Computed properties of MnNiZn6 (Fm-3m)

This crystal was derived from MnRhZn6 (Fm-3m; itself a constructed crystal) by replacing Rh by Ni.

Structure relaxed by r2SCAN in the program VASP. Also run on that structure: all-electron WC (FLEUR). Relaxed separately: PBEsol (VASP) and the machine-learned potential MACE-MPA-0.

Computing times, on virtual CPUs of a shared Intel Xeon server
Method | k-points | One run
r2SCAN (VASP) | 9×9×9 | not given
r2SCAN (GPAW) | 9×9×9 | 12 min on 8 CPUs
PBEsol (VASP) | 9×9×9 | not given
WC (FLEUR) | 9×9×9 | not given
MS-B86bl (VASP) | 9×9×9 | not given
MACE-MPA-0 | n/a | under 1 s on 1 CPU
PBEsol+DMFT (w2dynamics) | 14×14×14 | not given
One run is the wall time to compute the 8-atom cell from scratch, at fixed geometry with those k-points, plus any analysis of its bands, orbitals and charges, which differs between methods. DMFT's k-points and times are for primitive cells, which can have fewer atoms, and one run covers its bands and all the iterations of its loop.

r2SCAN tends to overstate a metal's moments. The formation energy's elemental references include antiferromagnetic fcc Mn. The density of states is a broadened average over interpolated bands, and can be 20% or more from the value at the Fermi level itself. Bulk MnNiZn6 was computed with parallel spins. At its relaxed geometry under PBEsol, one antiparallel start ends about 175 meV per magnetic atom lower, so the moment, gap and stability given are not the ground state's. That test may not hold for r2SCAN, which finds much larger moments.

Property | r2SCAN | PBEsol | MACE-MPA-0 | WC
Formation energy (eV/atom) | −0.089 | −0.067 | −0.080 | n/a
Spin moment per atom (μB) | 0.33 | 0.25 | n/a | 0.26
Volume per atom (Å³) | 13.22 | 12.77 | 13.60 | n/a
Bulk modulus (GPa) | n/a | n/a | 100 | n/a
Density of states at E_F (states/eV per atom) | 0.46 | 0.49 | n/a | 0.49

It has no band gap in r2SCAN, and the states at the Fermi level are mainly Mn d, Ni d and Zn p. Dynamical mean-field theory (PBEsol+DMFT in w2dynamics; U = 6 eV and J = 0.76 eV on Mn d; U = 8.5 eV and J = 0.93 eV on Ni d) describes the paramagnet at 600 K. Such results depend on U and J. The paramagnet is a bad metal, in which d electrons of Mn scatter too strongly to form quasiparticles, so it has no mass enhancement. It has unscreened d moments of up to 2.3 μB.

At 0 K, MACE-MPA-0 finds no imaginary vibration in a supercell of 64 atoms.

The crystal is cubic (Fm-3m). Its primitive cell in POSCAR format:
MnNiZn6
1.0
0 3.7536 3.7536
3.7536 0 3.7536
3.7536 3.7536 0
Mn Zn Ni
1 6 1
Direct
0 0 0
0.5 0 0
0.5 0 0.5
0 0.5 0.5
0 0.5 0
0.5 0.5 0
0 0 0.5
0.5 0.5 0.5